Relaxed structures from a DFT study of acetylacetone (enol) adsorbed on bare C54-TiSi2(001)

They can include metastable forms and reference structures, such as a clean host or a free molecule. Learned potentials proposed many of the starting structures, and made any amorphous part.

A slab (5 C, 8 H, 2 O, 64 Si and 32 Ti atoms), relaxed in r2SCAN+rVV10 with the first 48 atoms held:
111
Lattice="12.5473 0 0 -1.763 12.492 0 0 0 27" pbc="T T F"
Si 4.962 0.254 5
Ti 2.242 0.781 5
Si 12.07 1.307 5
Si 9.447 1.816 5
Ti 6.727 2.342 5
Si 4.008 2.869 5
Si 1.384 3.377 5
Ti 11.212 3.904 5
Si 8.493 4.43 5
Si 5.869 4.939 5
Ti 3.15 5.465 5
Si 0.43 5.992 5
Si 10.354 6.5 5
Ti 7.635 7.027 5
Si 4.915 7.553 5
Si 2.292 8.062 5
Ti -0.428 8.588 5
Si 9.4 9.115 5
Si 6.776 9.623 5
Ti 4.057 10.15 5
Si 1.337 10.676 5
Si -1.286 11.184 5
Ti 8.542 11.711 5
Si 5.822 12.238 5
Ti 0 0 7.127
Si 9.828 0.527 7.127
Si 7.204 1.035 7.127
Ti 4.485 1.562 7.127
Si 1.765 2.088 7.127
Si 11.689 2.596 7.127
Ti 8.97 3.123 7.127
Si 6.25 3.65 7.127
Si 3.627 4.158 7.127
Ti 0.907 4.684 7.127
Si 10.735 5.211 7.127
Si 8.112 5.719 7.127
Ti 5.392 6.246 7.127
Si 2.673 6.773 7.127
Si 0.049 7.281 7.127
Ti 9.877 7.808 7.127
Si 7.157 8.334 7.127
Si 4.534 8.842 7.127
Ti 1.815 9.369 7.127
Si -0.905 9.896 7.127
Si 9.019 10.404 7.127
Ti 6.299 10.931 7.127
Si 3.58 11.457 7.127
Si 0.956 11.965 7.127
Ti 2.681 3.134 9.239
Si 4.477 5.181 9.223
Ti 11.653 6.244 9.242
Ti 8.098 9.36 9.249
Si 3.533 0.576 9.298
Si 0.911 1.068 9.256
Ti 10.747 1.561 9.349
Si 8.055 2.073 9.261
Si 5.412 2.586 9.257
Si -0.043 3.701 9.293
Si 9.884 4.194 9.258
Ti 7.192 4.677 9.32
Si 1.84 5.697 9.311
Si 8.936 6.816 9.288
Si 6.319 7.285 9.259
Si 0.887 8.3 9.274
Si 10.826 8.79 9.289
Si 5.366 9.888 9.268
Si 2.721 10.437 9.308
Ti 0.023 10.944 9.322
Si 9.88 11.425 9.255
Si 7.244 11.906 9.283
Ti 4.525 12.486 9.305
Ti 3.59 7.837 9.406
Si 4.139 6.276 11.29
Si 0.594 9.494 11.344
Si 11.237 0.031 11.386
Ti 8.57 0.735 11.359
Si 5.759 1.41 11.356
Si 3.105 1.94 11.431
Ti 0.397 2.386 11.394
Si 10.248 3.083 11.395
Si 7.715 3.202 11.396
Ti 4.975 3.888 11.383
Si 2.246 4.347 11.44
Ti 9.361 5.509 11.392
Si 6.682 6.112 11.377
Si 11.251 7.462 11.445
Ti 5.858 8.572 11.395
Ti 10.407 10.107 11.389
Si 5.015 11.053 11.374
Si -0.535 12.416 11.357
Si -0.422 5.058 11.458
Ti 1.412 7.002 11.501
Si 8.558 8.178 11.454
Si 7.678 10.563 11.47
Si 3.108 9.318 11.637
Ti 2.22 11.783 11.553
H 4.874 7.546 13.448
O 2.192 11.648 13.417
O 2.181 7.454 13.459
C 3.032 8.736 13.548
H 1.466 7.573 14.1
C 4.396 8.316 14.076
H 5.036 9.203 14.132
C 2.338 9.586 14.548
C 1.976 10.886 14.469
H 4.339 7.887 15.082
H 0.333 11.989 15.24
H 2.167 9.1 15.511
C 1.292 11.599 15.594
H 1.889 12.459 15.905
H 1.123 10.948 16.449

A slab (5 C, 8 H, 2 O, 64 Si and 32 Ti atoms), relaxed in r2SCAN+rVV10 with the first 48 atoms held:
111
Lattice="12.5473 0 0 -1.763 12.492 0 0 0 27" pbc="T T F"
Si 4.962 0.254 5
Ti 2.242 0.781 5
Si 12.07 1.307 5
Si 9.447 1.816 5
Ti 6.727 2.342 5
Si 4.008 2.869 5
Si 1.384 3.377 5
Ti 11.212 3.904 5
Si 8.493 4.43 5
Si 5.869 4.939 5
Ti 3.15 5.465 5
Si 0.43 5.992 5
Si 10.354 6.5 5
Ti 7.635 7.027 5
Si 4.915 7.553 5
Si 2.292 8.062 5
Ti -0.428 8.588 5
Si 9.4 9.115 5
Si 6.776 9.623 5
Ti 4.057 10.15 5
Si 1.337 10.676 5
Si -1.286 11.184 5
Ti 8.542 11.711 5
Si 5.822 12.238 5
Ti 0 0 7.127
Si 9.828 0.527 7.127
Si 7.204 1.035 7.127
Ti 4.485 1.562 7.127
Si 1.765 2.088 7.127
Si 11.689 2.596 7.127
Ti 8.97 3.123 7.127
Si 6.25 3.65 7.127
Si 3.627 4.158 7.127
Ti 0.907 4.684 7.127
Si 10.735 5.211 7.127
Si 8.112 5.719 7.127
Ti 5.392 6.246 7.127
Si 2.673 6.773 7.127
Si 0.049 7.281 7.127
Ti 9.877 7.808 7.127
Si 7.157 8.334 7.127
Si 4.534 8.842 7.127
Ti 1.815 9.369 7.127
Si -0.905 9.896 7.127
Si 9.019 10.404 7.127
Ti 6.299 10.931 7.127
Si 3.58 11.457 7.127
Si 0.956 11.965 7.127
Ti 4.517 12.477 9.241
Si 3.556 0.519 9.25
Si 0.912 1.045 9.274
Si 8.053 2.038 9.261
Si 5.429 2.541 9.28
Ti 2.705 3.126 9.319
Si -0.041 3.685 9.302
Si 9.894 4.153 9.296
Ti 7.175 4.686 9.321
Si 4.469 5.21 9.264
Si 1.826 5.733 9.253
Ti 11.652 6.251 9.26
Si 8.93 6.822 9.289
Si 6.305 7.317 9.258
Ti 3.606 7.811 9.319
Si 0.878 8.328 9.266
Si 10.819 8.812 9.298
Ti 8.083 9.371 9.251
Si 5.354 9.93 9.289
Si 2.748 10.414 9.257
Ti 0.027 10.926 9.289
Si 9.867 11.436 9.251
Si 7.246 11.931 9.309
Ti 10.756 1.587 9.431
Si 3.318 1.71 11.348
Si 7.787 3.257 11.32
Si 2.186 4.598 11.347
Si 11.328 0.051 11.353
Si 5.853 1.221 11.43
Ti 5.001 3.87 11.356
Si -0.507 4.991 11.448
Ti 9.361 5.503 11.381
Si 6.674 6.178 11.379
Si 4.139 6.346 11.401
Ti 1.375 7.034 11.401
Ti 5.784 8.621 11.404
Si 3.066 9.244 11.371
Si 0.508 9.521 11.38
Ti 10.393 10.132 11.416
Si 4.936 11.25 11.433
Ti 2.231 11.703 11.398
Si -0.42 12.341 11.375
Ti 8.516 0.737 11.491
Ti 0.532 2.384 11.501
Si 11.208 7.47 11.451
Si 8.552 8.165 11.452
Si 7.649 10.579 11.457
Si 10.274 3.001 11.745
O 0.448 2.366 13.358
O 8.99 1.195 13.473
C 10.001 2.349 13.664
H 9.356 0.439 13.955
H 8.332 3.72 13.962
C -0.148 1.776 14.374
C 11.059 1.745 14.515
C 9.247 3.397 14.465
H 9.899 4.264 14.603
H 1.39 0.395 14.833
C 0.793 1.151 15.351
H 10.686 1.302 15.439
H 8.979 3.012 15.454
H 1.488 1.902 15.733
H 0.268 0.686 16.183

A slab (5 C, 8 H, 2 O, 64 Si and 32 Ti atoms), relaxed in r2SCAN+rVV10 with the first 48 atoms held:
111
Lattice="12.5473 0 0 -1.763 12.492 0 0 0 27" pbc="T T F"
Si 4.962 0.254 5
Ti 2.242 0.781 5
Si 12.07 1.307 5
Si 9.447 1.816 5
Ti 6.727 2.342 5
Si 4.008 2.869 5
Si 1.384 3.377 5
Ti 11.212 3.904 5
Si 8.493 4.43 5
Si 5.869 4.939 5
Ti 3.15 5.465 5
Si 0.43 5.992 5
Si 10.354 6.5 5
Ti 7.635 7.027 5
Si 4.915 7.553 5
Si 2.292 8.062 5
Ti -0.428 8.588 5
Si 9.4 9.115 5
Si 6.776 9.623 5
Ti 4.057 10.15 5
Si 1.337 10.676 5
Si -1.286 11.184 5
Ti 8.542 11.711 5
Si 5.822 12.238 5
Ti 0 0 7.127
Si 9.828 0.527 7.127
Si 7.204 1.035 7.127
Ti 4.485 1.562 7.127
Si 1.765 2.088 7.127
Si 11.689 2.596 7.127
Ti 8.97 3.123 7.127
Si 6.25 3.65 7.127
Si 3.627 4.158 7.127
Ti 0.907 4.684 7.127
Si 10.735 5.211 7.127
Si 8.112 5.719 7.127
Ti 5.392 6.246 7.127
Si 2.673 6.773 7.127
Si 0.049 7.281 7.127
Ti 9.877 7.808 7.127
Si 7.157 8.334 7.127
Si 4.534 8.842 7.127
Ti 1.815 9.369 7.127
Si -0.905 9.896 7.127
Si 9.019 10.404 7.127
Ti 6.299 10.931 7.127
Si 3.58 11.457 7.127
Si 0.956 11.965 7.127
Ti 6.282 0.008 9.242
Ti 2.699 3.123 9.236
Ti -0.882 6.245 9.247
Ti 8.083 9.365 9.247
Si 3.535 0.566 9.309
Si 0.925 1.04 9.252
Ti 10.77 1.56 9.336
Si 8.069 2.056 9.259
Si 5.434 2.545 9.291
Si -0.033 3.688 9.29
Si 9.88 4.191 9.26
Ti 7.183 4.684 9.339
Si 4.49 5.174 9.259
Si 1.854 5.672 9.279
Si 8.929 6.821 9.29
Si 6.295 7.312 9.258
Ti 3.593 7.813 9.338
Si 0.884 8.329 9.272
Si 10.822 8.809 9.309
Si 5.351 9.953 9.29
Si 2.734 10.444 9.28
Si 9.867 11.423 9.272
Si 7.25 11.914 9.289
Ti 0.026 10.918 9.389
Si 11.353 0.101 11.378
Ti 8.612 0.741 11.388
Si 3.064 1.928 11.432
Ti 0.394 2.345 11.38
Si 10.24 3.07 11.382
Si 7.703 3.171 11.383
Ti 5.005 3.85 11.389
Si 2.228 4.326 11.439
Si -0.404 5.032 11.446
Ti 9.367 5.518 11.392
Si 6.662 6.201 11.382
Si 4.132 6.297 11.379
Ti 1.45 6.99 11.37
Si 11.299 7.476 11.433
Ti 5.738 8.627 11.384
Si 3.015 9.28 11.387
Si 7.616 10.571 11.435
Si -0.397 12.392 11.449
Si 5.883 1.2 11.465
Si 8.485 8.149 11.458
Si 0.502 9.442 11.536
Ti 10.302 10.109 11.474
Si 4.932 11.3 11.455
Ti 2.239 11.787 11.475
O 0.503 11.766 12.93
C 0.193 10.363 13.276
C -1.25 10.248 13.704
H 10.887 9.239 13.762
H 2.177 10.068 14.099
H -0.53 12.469 14.219
C 1.131 9.946 14.395
C 10.63 11.206 14.419
H 0.974 8.891 14.633
H 8.608 11.811 14.621
O -1.399 12.409 14.673
H 8.858 10.059 14.76
C 9.275 11.034 15.002
H 0.944 10.533 15.3
H 9.335 11.158 16.086

A slab (5 C, 8 H, 2 O, 64 Si and 32 Ti atoms), relaxed in r2SCAN+rVV10 with the first 48 atoms held:
111
Lattice="12.5473 0 0 -1.763 12.492 0 0 0 27" pbc="T T F"
Si 4.962 0.254 5
Ti 2.242 0.781 5
Si 12.07 1.307 5
Si 9.447 1.816 5
Ti 6.727 2.342 5
Si 4.008 2.869 5
Si 1.384 3.377 5
Ti 11.212 3.904 5
Si 8.493 4.43 5
Si 5.869 4.939 5
Ti 3.15 5.465 5
Si 0.43 5.992 5
Si 10.354 6.5 5
Ti 7.635 7.027 5
Si 4.915 7.553 5
Si 2.292 8.062 5
Ti -0.428 8.588 5
Si 9.4 9.115 5
Si 6.776 9.623 5
Ti 4.057 10.15 5
Si 1.337 10.676 5
Si -1.286 11.184 5
Ti 8.542 11.711 5
Si 5.822 12.238 5
Ti 0 0 7.127
Si 9.828 0.527 7.127
Si 7.204 1.035 7.127
Ti 4.485 1.562 7.127
Si 1.765 2.088 7.127
Si 11.689 2.596 7.127
Ti 8.97 3.123 7.127
Si 6.25 3.65 7.127
Si 3.627 4.158 7.127
Ti 0.907 4.684 7.127
Si 10.735 5.211 7.127
Si 8.112 5.719 7.127
Ti 5.392 6.246 7.127
Si 2.673 6.773 7.127
Si 0.049 7.281 7.127
Ti 9.877 7.808 7.127
Si 7.157 8.334 7.127
Si 4.534 8.842 7.127
Ti 1.815 9.369 7.127
Si -0.905 9.896 7.127
Si 9.019 10.404 7.127
Ti 6.299 10.931 7.127
Si 3.58 11.457 7.127
Si 0.956 11.965 7.127
Ti 6.271 0 9.248
Ti 2.714 3.126 9.246
Si 9.873 4.208 9.217
Ti -0.869 6.241 9.24
Si 3.535 0.575 9.296
Si 0.924 1.077 9.297
Si 8.062 2.065 9.27
Si 5.43 2.545 9.293
Si -0.033 3.673 9.327
Ti 7.171 4.696 9.313
Si 4.48 5.181 9.262
Si 1.855 5.668 9.291
Si 8.935 6.814 9.29
Si 6.302 7.316 9.264
Ti 3.607 7.804 9.349
Si 0.912 8.3 9.26
Si 10.83 8.788 9.274
Ti 8.086 9.373 9.25
Si 5.355 9.949 9.292
Si 2.729 10.437 9.26
Ti 0.027 10.926 9.312
Si 9.872 11.428 9.271
Si 7.248 11.932 9.32
Ti 10.765 1.54 9.39
Si 10.167 3.087 11.268
Si 3.089 1.887 11.442
Si 7.639 3.24 11.361
Ti 4.989 3.855 11.395
Si 2.183 4.33 11.438
Ti 9.357 5.487 11.398
Si 6.682 6.186 11.389
Si 4.15 6.3 11.393
Ti 1.424 6.987 11.391
Si 11.204 7.455 11.422
Si 8.557 8.156 11.445
Ti 5.801 8.645 11.391
Si 3.093 9.324 11.384
Si 0.568 9.449 11.373
Ti 10.429 10.089 11.371
Si 7.719 10.608 11.449
Ti 2.21 11.755 11.398
Si -0.522 12.347 11.365
Si 11.253 0.015 11.542
Ti 8.571 0.806 11.489
Si 5.862 1.188 11.46
Si -0.475 5.044 11.453
Si 4.986 11.302 11.462
Ti 0.332 2.36 11.595
O 11.972 1.968 13.269
C 11.198 0.76 13.37
C 9.752 1.025 13.731
H 9.136 0.136 13.886
H 10.973 3.001 14.091
H -1.437 12.125 14.138
C 9.307 2.171 14.335
H 7.474 3.234 14.427
C 10.071 12.336 14.405
O 10.082 3.243 14.476
H 9.524 11.391 14.472
H 7.315 1.488 14.727
C 7.944 2.361 14.892
H 11.817 0.322 15.39
H 8.021 2.569 15.962

The free adsorbate (5 C, 8 H and 2 O atoms), relaxed in r2SCAN+rVV10:
15
pbc="F F F"
C -1.301 2.026 0.743
C -0.219 1.171 0.117
O 0.732 1.692 -0.446
C -0.428 -0.27 0.256
C 0.382 -1.249 -0.21
C 1.648 -1.088 -0.96
O 0.087 -2.555 -0.022
H -1.075 3.077 0.586
H -1.374 1.82 1.813
H -2.274 1.788 0.306
H -1.327 -0.572 0.789
H 1.565 -1.605 -1.919
H 1.87 -0.038 -1.113
H 2.456 -1.572 -0.407
H -0.741 -2.626 0.467

A slab (5 C, 8 H, 2 O, 64 Si and 32 Ti atoms), relaxed in rev-vdW-DF2 with the first 48 atoms held:
111
Lattice="12.6175 0 0 -1.7729 12.5619 0 0 0 27.1512" pbc="T T F"
Si 4.99 0.255 5.028
Ti 2.255 0.785 5.028
Si 12.138 1.314 5.028
Si 9.5 1.826 5.028
Ti 6.765 2.355 5.028
Si 4.03 2.885 5.028
Si 1.392 3.396 5.028
Ti 11.275 3.926 5.028
Si 8.541 4.455 5.028
Si 5.902 4.967 5.028
Ti 3.168 5.496 5.028
Si 0.432 6.026 5.028
Si 10.412 6.536 5.028
Ti 7.678 7.066 5.028
Si 4.942 7.595 5.028
Si 2.305 8.107 5.028
Ti -0.43 8.636 5.028
Si 9.453 9.166 5.028
Si 6.814 9.677 5.028
Ti 4.08 10.207 5.028
Si 1.344 10.736 5.028
Si -1.293 11.247 5.028
Ti 8.59 11.777 5.028
Si 5.855 12.306 5.028
Ti 0 0 7.167
Si 9.883 0.53 7.167
Si 7.244 1.041 7.167
Ti 4.51 1.571 7.167
Si 1.775 2.1 7.167
Si 11.755 2.611 7.167
Ti 9.02 3.141 7.167
Si 6.285 3.67 7.167
Si 3.647 4.181 7.167
Ti 0.912 4.71 7.167
Si 10.795 5.24 7.167
Si 8.157 5.751 7.167
Ti 5.422 6.281 7.167
Si 2.688 6.811 7.167
Si 0.049 7.322 7.167
Ti 9.932 7.852 7.167
Si 7.197 8.381 7.167
Si 4.559 8.892 7.167
Ti 1.825 9.421 7.167
Si -0.91 9.951 7.167
Si 9.069 10.462 7.167
Ti 6.334 10.992 7.167
Si 3.6 11.521 7.167
Si 0.961 12.032 7.167
Si 3.56 0.575 9.347
Si 0.911 1.068 9.31
Si 8.108 2.087 9.312
Si 5.436 2.599 9.307
Ti 2.699 3.15 9.292
Si -0.034 3.717 9.343
Si 9.936 4.209 9.311
Si 4.509 5.215 9.276
Ti 11.719 6.278 9.295
Si 8.995 6.849 9.337
Si 6.351 7.316 9.311
Si 0.898 8.354 9.329
Si 10.881 8.842 9.337
Ti 8.142 9.413 9.305
Si 5.403 9.943 9.318
Si 9.938 11.496 9.308
Si 7.277 11.978 9.33
Ti 10.81 1.569 9.39
Ti 7.234 4.701 9.365
Si 1.841 5.73 9.359
Si 2.728 10.496 9.353
Ti 0.022 11.004 9.365
Ti 4.551 12.554 9.357
Ti 3.611 7.88 9.457
Ti 8.606 0.744 11.415
Si 5.801 1.413 11.426
Ti 0.409 2.392 11.448
Ti 4.998 3.909 11.433
Ti 9.426 5.53 11.445
Si 6.732 6.13 11.448
Si 4.163 6.322 11.361
Ti 5.902 8.617 11.438
Si 0.592 9.568 11.413
Ti 10.459 10.172 11.44
Si 5.031 11.109 11.443
Si -0.526 12.467 11.425
Si 11.298 0.057 11.451
Si 3.134 1.936 11.493
Si 10.316 3.073 11.46
Si 7.753 3.238 11.459
Si 2.251 4.38 11.5
Si -0.415 5.076 11.521
Ti 1.413 7.044 11.547
Si 11.303 7.52 11.506
Si 8.625 8.202 11.51
Si 7.701 10.652 11.521
Ti 2.241 11.839 11.6
Si 3.13 9.352 11.704
O 2.166 7.487 13.52
H 4.88 7.579 13.522
O 2.212 11.693 13.467
C 3.028 8.769 13.622
H 1.427 7.617 14.151
C 4.388 8.341 14.164
H 5.031 9.233 14.242
C 1.98 10.938 14.531
C 2.326 9.627 14.615
H 4.315 7.893 15.17
H 0.339 12.072 15.294
H 2.147 9.144 15.587
C 1.302 11.672 15.652
H 1.914 12.533 15.96
H 1.124 11.025 16.519

A slab (5 C, 8 H, 2 O, 64 Si and 32 Ti atoms), relaxed in vdW-DF2 with the first 48 atoms held:
111
Lattice="12.8861 0 0 -1.8106 12.8293 0 0 0 27.729" pbc="T T F"
Si 5.096 0.261 5.135
Ti 2.303 0.802 5.135
Si 12.396 1.342 5.135
Si 9.702 1.865 5.135
Ti 6.909 2.405 5.135
Si 4.116 2.946 5.135
Si 1.421 3.468 5.135
Ti 11.515 4.009 5.135
Si 8.722 4.55 5.135
Si 6.028 5.072 5.135
Ti 3.235 5.613 5.135
Si 0.442 6.154 5.135
Si 10.634 6.676 5.135
Ti 7.841 7.217 5.135
Si 5.048 7.757 5.135
Si 2.354 8.28 5.135
Ti -0.44 8.82 5.135
Si 9.654 9.361 5.135
Si 6.959 9.883 5.135
Ti 4.166 10.424 5.135
Si 1.373 10.964 5.135
Si -1.321 11.486 5.135
Ti 8.773 12.027 5.135
Si 5.979 12.568 5.135
Ti 0 0 7.319
Si 10.093 0.541 7.319
Si 7.399 1.063 7.319
Ti 4.606 1.604 7.319
Si 1.813 2.144 7.319
Si 12.005 2.666 7.319
Ti 9.212 3.207 7.319
Si 6.419 3.749 7.319
Si 3.725 4.27 7.319
Ti 0.931 4.811 7.319
Si 11.025 5.352 7.319
Si 8.331 5.873 7.319
Ti 5.538 6.415 7.319
Si 2.745 6.956 7.319
Si 0.05 7.478 7.319
Ti 10.144 8.019 7.319
Si 7.35 8.559 7.319
Si 4.656 9.081 7.319
Ti 1.864 9.622 7.319
Si -0.929 10.163 7.319
Si 9.262 10.685 7.319
Ti 6.469 11.226 7.319
Si 3.677 11.766 7.319
Si 0.982 12.288 7.319
Si 0.805 1.167 9.416
Si 6.424 7.512 9.445
Si 11.099 9.073 9.441
Ti 6.468 0.013 9.543
Si 3.803 0.497 9.451
Si 8.27 2.21 9.47
Si 5.451 2.68 9.526
Si -0.061 3.85 9.492
Si 10.172 4.183 9.497
Ti 7.324 4.853 9.523
Si 4.53 5.395 9.538
Ti 11.963 6.428 9.511
Si 9.292 6.905 9.483
Si 0.883 8.598 9.533
Si 5.509 10.188 9.461
Si 2.749 10.651 9.51
Ti 11.068 1.545 9.57
Ti 2.726 3.196 9.603
Si 1.923 5.897 9.564
Ti 3.747 8.014 9.645
Ti 8.305 9.588 9.644
Ti -0.008 11.291 9.557
Si 10.089 11.738 9.595
Si 7.53 12.215 9.581
Si 2.255 0.706 11.281
Ti 8.571 0.831 11.542
Si 7.858 7.102 11.465
Ti 0.352 2.546 11.61
Si 7.819 3.393 11.614
Ti 9.793 5.49 11.607
Ti 6.043 8.916 11.574
Si 0.733 9.908 11.602
Ti 10.838 10.18 11.638
Si 5.065 11.294 11.604
Si 5.969 1.55 11.65
Si 10.307 2.891 11.679
Ti 4.925 3.917 11.694
Si 2.178 4.764 11.726
Si 5.271 6.454 11.673
Ti 1.336 7.293 11.739
Si 10.831 12.805 11.738
Si -0.342 5.103 11.794
Ti 2.475 12.012 11.803
Si 3.219 9.46 11.962
Si 7.49 11.259 12.01
Si 11.628 7.229 12.165
Si 8.56 9.27 12.516
Si 2.814 2.692 12.627
O 2.27 7.614 13.675
O 2.367 11.919 13.698
C 3.008 8.974 13.928
H 4.922 7.92 14.135
H 2 7.195 14.513
C 4.303 8.64 14.679
C 1.84 11.138 14.671
H 4.874 9.56 14.829
C 2.093 9.811 14.774
H 0.096 12.325 15.048
H 1.633 9.291 15.614
C 0.927 11.89 15.613
H 4.091 8.221 15.671
H 1.468 12.718 16.08
H 0.527 11.24 16.391

A slab (5 C, 8 H, 2 O, 64 Si and 32 Ti atoms), relaxed in optB88-vdW with the first 48 atoms held:
111
Lattice="12.6778 0 0 -1.7814 12.6219 0 0 0 27.2808" pbc="T T F"
Si 5.014 0.257 5.052
Ti 2.265 0.789 5.052
Si 12.195 1.321 5.052
Si 9.545 1.835 5.052
Ti 6.797 2.366 5.052
Si 4.05 2.899 5.052
Si 1.398 3.412 5.052
Ti 11.329 3.945 5.052
Si 8.581 4.476 5.052
Si 5.93 4.99 5.052
Ti 3.183 5.522 5.052
Si 0.434 6.054 5.052
Si 10.462 6.568 5.052
Ti 7.714 7.1 5.052
Si 4.966 7.632 5.052
Si 2.316 8.146 5.052
Ti -0.433 8.677 5.052
Si 9.498 9.21 5.052
Si 6.847 9.723 5.052
Ti 4.099 10.256 5.052
Si 1.351 10.787 5.052
Si -1.299 11.3 5.052
Ti 8.631 11.833 5.052
Si 5.883 12.365 5.052
Ti 0 0 7.201
Si 9.93 0.532 7.201
Si 7.279 1.046 7.201
Ti 4.532 1.578 7.201
Si 1.783 2.11 7.201
Si 11.811 2.623 7.201
Ti 9.063 3.156 7.201
Si 6.315 3.688 7.201
Si 3.665 4.201 7.201
Ti 0.916 4.733 7.201
Si 10.847 5.265 7.201
Si 8.196 5.779 7.201
Ti 5.448 6.311 7.201
Si 2.701 6.843 7.201
Si 0.049 7.357 7.201
Ti 9.98 7.889 7.201
Si 7.231 8.421 7.201
Si 4.581 8.934 7.201
Ti 1.834 9.466 7.201
Si -0.914 9.999 7.201
Si 9.113 10.512 7.201
Ti 6.364 11.045 7.201
Si 3.617 11.576 7.201
Si 0.966 12.089 7.201
Si 0.911 1.075 9.349
Si 5.461 2.609 9.345
Ti 2.71 3.168 9.325
Si 4.528 5.245 9.316
Ti 11.775 6.31 9.329
Si 6.382 7.352 9.347
Ti 8.18 9.459 9.337
Si 9.991 11.547 9.346
Si 3.571 0.588 9.392
Ti 10.86 1.577 9.445
Si 8.153 2.095 9.352
Si -0.034 3.746 9.383
Si 9.978 4.235 9.35
Ti 7.269 4.72 9.418
Si 1.851 5.753 9.405
Si 9.037 6.895 9.381
Si 0.906 8.39 9.367
Si 10.936 8.874 9.381
Si 5.427 9.99 9.356
Si 2.737 10.548 9.388
Ti 0.023 11.061 9.415
Si 7.31 12.024 9.366
Ti 4.574 12.612 9.404
Ti 3.628 7.918 9.506
Ti 8.659 0.733 11.441
Si 4.198 6.345 11.413
Si 0.607 9.597 11.449
Si 11.354 0.025 11.5
Si 5.808 1.428 11.47
Ti 0.404 2.414 11.479
Si 10.364 3.129 11.514
Si 7.802 3.211 11.515
Ti 5.026 3.926 11.465
Ti 9.45 5.566 11.475
Si 6.752 6.178 11.492
Ti 5.922 8.655 11.467
Ti 10.526 10.216 11.472
Si 5.06 11.147 11.488
Si -0.549 12.551 11.477
Si 3.14 1.968 11.55
Si 2.27 4.389 11.555
Si -0.422 5.129 11.588
Ti 1.426 7.081 11.588
Si 11.36 7.52 11.574
Si 8.65 8.311 11.595
Si 7.747 10.674 11.593
Ti 2.248 11.893 11.636
Si 3.141 9.411 11.768
O 2.195 11.75 13.509
O 2.165 7.529 13.567
H 4.87 7.642 13.629
C 3.02 8.828 13.685
H 1.426 7.64 14.197
C 4.367 8.399 14.259
H 5.009 9.286 14.35
C 1.937 10.99 14.565
C 2.288 9.682 14.66
H 4.265 7.953 15.26
H 0.263 12.105 15.279
H 2.084 9.2 15.623
C 1.217 11.718 15.664
H 1.808 12.586 15.987
H 1.022 11.073 16.525

The free adsorbate (5 C, 8 H and 2 O atoms), relaxed in optB88-vdW:
15
pbc="F F F"
C -2.502 -0.534 0.394
C -1.265 0.261 0.062
O -1.396 1.468 -0.282
C 0.024 -0.358 0.12
C 1.152 0.365 -0.209
C 2.537 -0.188 -0.191
O 1.066 1.632 -0.576
H -3.043 -0.751 -0.536
H -3.165 0.069 1.022
H -2.27 -1.479 0.893
H 0.121 -1.395 0.422
H 3.17 0.421 0.466
H 2.551 -1.225 0.15
H 2.971 -0.131 -1.197
H 0.049 1.846 -0.539

A slab (64 Si and 32 Ti atoms), relaxed in vdW-DF2 with the first 48 atoms held:
96
Lattice="12.8861 0 0 -1.8106 12.8293 0 0 0 27.729" pbc="T T F"
Si 5.096 0.261 5.135
Ti 2.303 0.802 5.135
Si 12.396 1.342 5.135
Si 9.702 1.865 5.135
Ti 6.909 2.405 5.135
Si 4.116 2.946 5.135
Si 1.421 3.468 5.135
Ti 11.515 4.009 5.135
Si 8.722 4.55 5.135
Si 6.028 5.072 5.135
Ti 3.235 5.613 5.135
Si 0.442 6.154 5.135
Si 10.634 6.676 5.135
Ti 7.841 7.217 5.135
Si 5.048 7.757 5.135
Si 2.354 8.28 5.135
Ti -0.44 8.82 5.135
Si 9.654 9.361 5.135
Si 6.959 9.883 5.135
Ti 4.166 10.424 5.135
Si 1.373 10.964 5.135
Si -1.321 11.486 5.135
Ti 8.773 12.027 5.135
Si 5.979 12.568 5.135
Ti 0 0 7.319
Si 10.093 0.541 7.319
Si 7.399 1.063 7.319
Ti 4.606 1.604 7.319
Si 1.813 2.144 7.319
Si 12.005 2.666 7.319
Ti 9.212 3.207 7.319
Si 6.419 3.749 7.319
Si 3.725 4.27 7.319
Ti 0.931 4.811 7.319
Si 11.025 5.352 7.319
Si 8.331 5.873 7.319
Ti 5.538 6.415 7.319
Si 2.745 6.956 7.319
Si 0.05 7.478 7.319
Ti 10.144 8.019 7.319
Si 7.35 8.559 7.319
Si 4.656 9.081 7.319
Ti 1.864 9.622 7.319
Si -0.929 10.163 7.319
Si 9.262 10.685 7.319
Ti 6.469 11.226 7.319
Si 3.677 11.766 7.319
Si 0.982 12.288 7.319
Si 6.425 7.518 9.449
Si 11.068 9.111 9.402
Ti 6.447 0.022 9.536
Si 3.743 0.547 9.46
Si 0.86 1.13 9.46
Si 8.277 2.197 9.465
Si -0.069 3.846 9.494
Si 10.169 4.165 9.504
Ti 7.321 4.852 9.516
Ti 11.955 6.44 9.538
Si 9.279 6.891 9.487
Si 0.865 8.652 9.511
Si 5.548 10.19 9.461
Si 2.776 10.611 9.479
Ti 0.007 11.297 9.546
Ti 11.098 1.528 9.575
Si 5.462 2.662 9.553
Ti 2.714 3.221 9.645
Si 4.518 5.387 9.555
Si 1.921 5.889 9.577
Ti 3.748 7.979 9.55
Ti 8.305 9.585 9.639
Si 10.093 11.719 9.605
Si 7.548 12.213 9.589
Si 2.288 0.714 11.466
Ti 8.557 0.821 11.543
Si 7.852 7.144 11.466
Ti 2.518 12.028 11.545
Ti 0.364 2.545 11.612
Si 7.76 3.356 11.599
Ti 9.713 5.446 11.61
Ti 1.15 7.344 11.625
Ti 6.024 8.93 11.601
Si 3.132 9.417 11.637
Ti 10.96 10.102 11.636
Si 5.072 11.319 11.614
Si 5.96 1.547 11.726
Si 10.298 2.864 11.668
Ti 4.941 3.942 11.692
Si 5.27 6.481 11.714
Si 10.881 12.77 11.731
Si 2.09 4.892 11.834
Si -0.419 5.052 11.813
Si 0.768 10.018 11.762
Si 7.46 11.265 12.04
Si 11.519 7.142 12.24
Si 8.589 9.308 12.503
Si 2.801 2.827 12.64
